Relaxed surfaces of Fe13Ir3 (P4/mmm)

Miller indices refer to the conventional cell with roughly a = 5.8 Å, c = 5.8 Å. A slab's termination, or an adsorbate's site, needn't be the most stable one. Unless it was free, the lattice is the bulk crystal's, which may come from another functional.

A (111) slab (52 Fe and 12 Ir atoms, net moment 159.6 μB), relaxed in r2SCAN with the first 24 atoms held:
64
Lattice="8.2558 0 0 4.1111 7.1594 0 0 0 26.9773" pbc="T T F"
Ir 2.089 1.209 11.386
Fe 6.217 1.209 11.386
Fe 4.145 4.789 11.386
Ir 8.273 4.789 11.386
Fe 4.154 2.405 12.2
Fe 8.28 2.378 12.239
Fe 6.185 5.997 12.239
Fe 10.36 5.997 12.238
Fe 0.034 0.019 13.072
Fe 4.161 0.019 13.072
Fe 2.089 3.599 13.072
Ir 6.217 3.599 13.072
Fe 2.074 1.201 13.906
Fe 6.249 1.201 13.905
Fe 4.154 4.821 13.905
Fe 8.28 4.794 13.944
Ir 4.161 2.409 14.758
Fe 8.289 2.409 14.758
Fe 6.217 5.989 14.758
Ir 10.345 5.989 14.758
Fe 0.042 0.025 15.573
Fe 6.249 3.617 15.61
Fe 10.33 3.617 15.611
Fe 8.28 7.157 15.611
Fe 10.328 5.979 7.246
Fe 4.121 2.386 7.332
Fe 8.293 2.386 7.319
Fe 6.199 6.004 7.319
Ir 0.019 0.011 8.114
Fe 4.168 0.009 8.097
Fe 2.083 3.609 8.097
Ir 6.203 3.591 8.072
Fe 2.135 1.236 8.711
Fe 8.281 4.794 8.71
Fe 6.172 1.217 8.771
Fe 4.128 4.746 8.771
Fe 4.138 2.396 9.702
Fe 8.287 2.406 9.7
Fe 6.213 5.988 9.7
Ir 10.322 5.975 9.712
Fe 6.191 3.584 10.529
Fe 0.025 0.015 10.585
Fe 4.156 0.041 10.56
Fe 2.105 3.583 10.56
Ir 2.11 1.221 16.442
Fe 6.226 1.21 16.445
Fe 4.15 4.797 16.445
Fe 8.296 4.803 16.436
Fe 8.287 2.445 17.247
Fe 6.247 5.969 17.247
Fe 4.174 2.416 17.316
Fe 10.333 5.982 17.272
Ir 0.077 0.045 18.181
Fe 4.155 0.03 18.195
Fe 2.095 3.589 18.195
Ir 6.228 3.605 18.226
Fe 6.214 1.166 18.907
Fe 4.105 4.808 18.907
Fe 8.327 4.821 18.884
Fe 2.15 1.245 18.97
Fe 8.282 2.457 19.58
Fe 6.255 5.959 19.58
Fe 4.22 2.443 19.654
Ir 10.303 5.964 19.685

A (102) slab (52 Fe and 12 Ir atoms, net moment 162.9 μB), relaxed in r2SCAN with the first 28 atoms held:
64
Lattice="5.8495 0 0 0 13.0694 0 0 0 24.7805" pbc="T T F"
Fe 0 6.514 10.427
Ir 2.925 6.514 10.427
Fe 0 13.048 10.427
Ir 2.925 13.048 10.427
Fe 1.446 1.944 11.057
Fe 4.403 1.944 11.057
Fe 1.446 8.494 11.087
Fe 4.403 8.494 11.087
Ir 0 3.895 11.731
Fe 2.925 3.895 11.731
Fe 0 10.43 11.731
Fe 2.925 10.43 11.731
Fe 1.446 5.847 12.405
Fe 4.403 5.847 12.405
Fe 1.446 12.366 12.375
Fe 4.403 12.366 12.375
Fe 0 1.277 13.035
Ir 2.925 1.277 13.035
Fe 0 7.812 13.035
Ir 2.925 7.812 13.035
Fe 1.446 3.258 13.695
Fe 4.403 3.258 13.695
Fe 1.446 9.777 13.664
Fe 4.403 9.777 13.664
Fe 0 5.194 14.339
Fe 2.925 5.194 14.339
Ir 0 11.729 14.339
Fe 2.925 11.729 14.339
Fe 1.491 9.82 7.235
Fe 4.358 9.82 7.235
Fe 0 5.006 7.911
Ir 2.925 5.127 7.902
Fe 0 11.713 7.883
Ir 2.925 11.729 7.919
Fe 1.426 7.08 8.398
Fe 4.423 7.08 8.398
Fe 1.419 0.645 8.451
Fe 4.43 0.645 8.451
Fe 0 2.597 9.113
Fe 2.925 2.615 9.068
Ir 0 9.078 9.075
Fe 2.925 9.074 9.097
Fe 1.446 4.513 9.77
Fe 4.404 4.513 9.77
Fe 1.446 11.06 9.824
Fe 4.404 11.06 9.824
Fe 1.438 0.635 15.001
Fe 4.412 0.635 15.001
Fe 1.438 7.135 14.973
Fe 4.411 7.135 14.973
Fe 0 2.568 15.669
Ir 2.925 2.607 15.65
Fe 0 9.147 15.653
Ir 2.925 9.145 15.661
Fe 1.464 4.532 16.306
Fe 4.385 4.532 16.306
Fe 1.487 11.134 16.35
Fe 4.363 11.134 16.35
Fe 0 0.041 16.84
Fe 2.925 0.111 16.809
Ir 0 6.494 16.887
Fe 2.925 6.517 16.893
Fe 1.448 8.438 17.511
Fe 4.401 8.438 17.511

A (112) slab (65 Fe and 15 Ir atoms, net moment 200.4 μB), relaxed in r2SCAN:
80
Lattice="8.2725 0 0 0 10.118 0 0 0 26.2558" pbc="T T F"
Fe 2.067 2.273 7.294
Fe 2.055 4.84 7.325
Fe 2.057 7.307 7.27
Fe 2.074 9.925 7.37
Fe 4.179 0.778 8.345
Fe 8.257 0.826 8.323
Fe 4.167 5.839 8.29
Fe 8.27 5.848 8.327
Fe 0.039 3.324 8.364
Ir 4.09 3.285 8.416
Ir 0.063 8.375 8.444
Ir 4.091 8.364 8.41
Fe 6.22 4.268 9.413
Fe 6.178 9.334 9.429
Fe 6.204 1.751 9.501
Fe 6.206 6.821 9.473
Fe 2.059 1.599 9.579
Fe 2.058 4.134 9.584
Fe 2.075 6.654 9.578
Fe 2.1 9.213 9.626
Fe 4.149 2.472 10.744
Fe 8.248 2.514 10.707
Ir 4.167 5.046 10.739
Ir 8.254 5.034 10.726
Fe 4.157 7.59 10.74
Fe 4.159 10.107 10.735
Ir 8.24 10.104 10.74
Fe 8.257 7.552 10.781
Fe 2.079 0.793 11.935
Fe 6.173 0.809 11.913
Fe 6.199 3.348 11.929
Fe 6.233 5.887 11.944
Fe 6.2 8.409 11.922
Fe 2.061 3.334 11.957
Fe 2.046 5.869 11.957
Fe 2.064 8.393 11.969
Ir 4.131 1.65 13.128
Ir 8.261 1.65 13.128
Fe 8.26 4.208 13.126
Ir 4.14 6.709 13.128
Fe 8.269 6.709 13.128
Fe 4.14 9.249 13.098
Fe 8.26 9.21 13.13
Fe 4.14 4.169 13.158
Fe 2.079 2.507 14.32
Fe 6.173 2.491 14.343
Fe 2.064 5.025 14.287
Fe 6.2 5.009 14.333
Fe 2.046 7.549 14.299
Fe 6.233 7.531 14.312
Fe 2.061 10.084 14.299
Fe 6.199 10.07 14.326
Fe 4.149 0.828 15.512
Fe 8.248 0.786 15.549
Fe 4.159 3.311 15.521
Ir 8.24 3.314 15.516
Fe 4.157 5.828 15.516
Fe 8.257 5.866 15.475
Ir 4.167 8.371 15.517
Ir 8.254 8.383 15.529
Fe 2.1 4.205 16.629
Fe 2.059 1.701 16.677
Fe 2.075 6.764 16.677
Fe 2.058 9.283 16.672
Fe 6.204 1.549 16.754
Fe 6.178 4.084 16.827
Fe 6.206 6.597 16.783
Fe 6.22 9.15 16.842
Ir 4.09 0.015 17.84
Ir 0.063 5.042 17.812
Ir 4.091 5.054 17.846
Fe 4.179 2.521 17.911
Fe 8.257 2.473 17.933
Fe 8.27 7.569 17.929
Fe 0.039 10.094 17.892
Fe 4.167 7.579 17.966
Fe 2.074 3.493 18.885
Fe 2.055 8.577 18.931
Fe 2.067 1.027 18.962
Fe 2.057 6.11 18.986
